Relaxed surfaces of Zr2Ni3 (Cmcm)

Miller indices refer to the conventional cell with roughly a = 14.1 Å, b = 4.6 Å, c = 4.6 Å. A slab's termination, or an adsorbate's site, needn't be the most stable one. Unless it was free, the lattice is the bulk crystal's, which may come from another functional.

A (100) slab (12 Ni and 8 Zr atoms), relaxed in RPBE with the first 10 atoms held:
20
Lattice="4.6845 0 0 0 4.725 0 0 0 27.6619" pbc="T T F"
Zr 1.171 1.206 6.329
Zr 3.513 3.519 6.329
Ni 3.513 1.127 7.497
Ni 1.171 3.598 7.497
Ni 1.171 1.265 8.906
Ni 3.513 3.46 8.906
Zr 3.513 1.139 10.205
Zr 1.171 3.586 10.205
Ni 1.171 1.321 11.789
Ni 3.513 3.404 11.789
Zr 3.513 1.137 13.377
Zr 1.171 3.588 13.377
Ni 1.171 1.291 14.664
Ni 3.513 3.434 14.664
Ni 3.513 1.067 15.989
Ni 1.171 3.658 15.989
Zr 1.171 1.21 17.377
Zr 3.513 3.515 17.377
Ni 3.513 1.129 18.684
Ni 1.171 3.596 18.684

A (100) slab with S added as an adsorbate (24 Ni, 1 S and 16 Zr atoms), relaxed in RPBE with the first 20 atoms held:
41
Lattice="4.6845 4.725 0 -4.6845 4.725 0 0 0 27.6619" pbc="T T F"
Ni -3.513 3.595 6.481
Ni 1.171 3.595 6.481
Ni -1.171 5.855 6.481
Ni 3.513 5.855 6.481
Zr 1.171 1.21 7.788
Zr -1.171 3.515 7.788
Zr 1.171 5.935 7.788
Zr -1.171 8.24 7.788
Ni -3.513 3.655 9.176
Ni 1.171 3.655 9.176
Ni -1.171 5.795 9.176
Ni 3.513 5.795 9.176
Ni 1.171 1.287 10.502
Ni -1.171 3.438 10.502
Ni 1.171 6.012 10.502
Ni -1.171 8.163 10.502
Zr -3.513 3.586 11.789
Zr 1.171 3.586 11.789
Zr -1.171 5.864 11.789
Zr 3.513 5.864 11.789
Ni 1.164 1.312 13.389
Ni -1.171 3.403 13.391
Ni 1.178 6.037 13.389
Ni -1.171 8.141 13.392
Zr -1.171 5.862 14.94
Zr 3.513 5.861 14.943
Zr -3.511 3.572 14.96
Zr 1.169 3.572 14.96
Ni 1.168 1.263 16.274
Ni -1.171 3.436 16.279
Ni 1.175 5.988 16.274
Ni -1.171 8.17 16.274
Ni -1.171 5.813 17.532
Ni 3.513 5.831 17.629
Ni -3.506 3.602 17.668
Ni 1.164 3.602 17.668
Zr 1.123 1.195 18.865
Zr -1.171 3.462 18.876
Zr 3.513 3.546 18.859
Zr 1.219 5.92 18.865
S -1.171 5.874 20.02

A (100) slab (24 Ni and 16 Zr atoms), relaxed in RPBE with the first 20 atoms held:
40
Lattice="4.6845 4.725 0 -4.6845 4.725 0 0 0 27.6619" pbc="T T F"
Ni -3.513 3.595 6.481
Ni 1.171 3.595 6.481
Ni -1.171 5.855 6.481
Ni 3.513 5.855 6.481
Zr 1.171 1.21 7.788
Zr -1.171 3.515 7.788
Zr 1.171 5.935 7.788
Zr -1.171 8.24 7.788
Ni -3.513 3.655 9.176
Ni 1.171 3.655 9.176
Ni -1.171 5.795 9.176
Ni 3.513 5.795 9.176
Ni 1.171 1.287 10.502
Ni -1.171 3.438 10.502
Ni 1.171 6.012 10.502
Ni -1.171 8.163 10.502
Zr -3.513 3.586 11.789
Zr 1.171 3.586 11.789
Zr -1.171 5.864 11.789
Zr 3.513 5.864 11.789
Ni 1.171 1.306 13.385
Ni -1.171 3.417 13.385
Ni 1.171 6.031 13.385
Ni -1.171 8.143 13.385
Zr -3.514 3.573 14.955
Zr 1.171 3.573 14.955
Zr -1.171 5.875 14.955
Zr 3.513 5.875 14.955
Ni 1.171 1.25 16.254
Ni -1.171 3.473 16.254
Ni 1.171 5.975 16.254
Ni -1.171 8.198 16.255
Ni -3.513 3.589 17.665
Ni 1.171 3.589 17.665
Ni -1.171 5.857 17.665
Ni 3.513 5.857 17.665
Zr 1.171 1.201 18.831
Zr -1.171 3.521 18.831
Zr 1.172 5.926 18.831
Zr -1.171 8.245 18.831
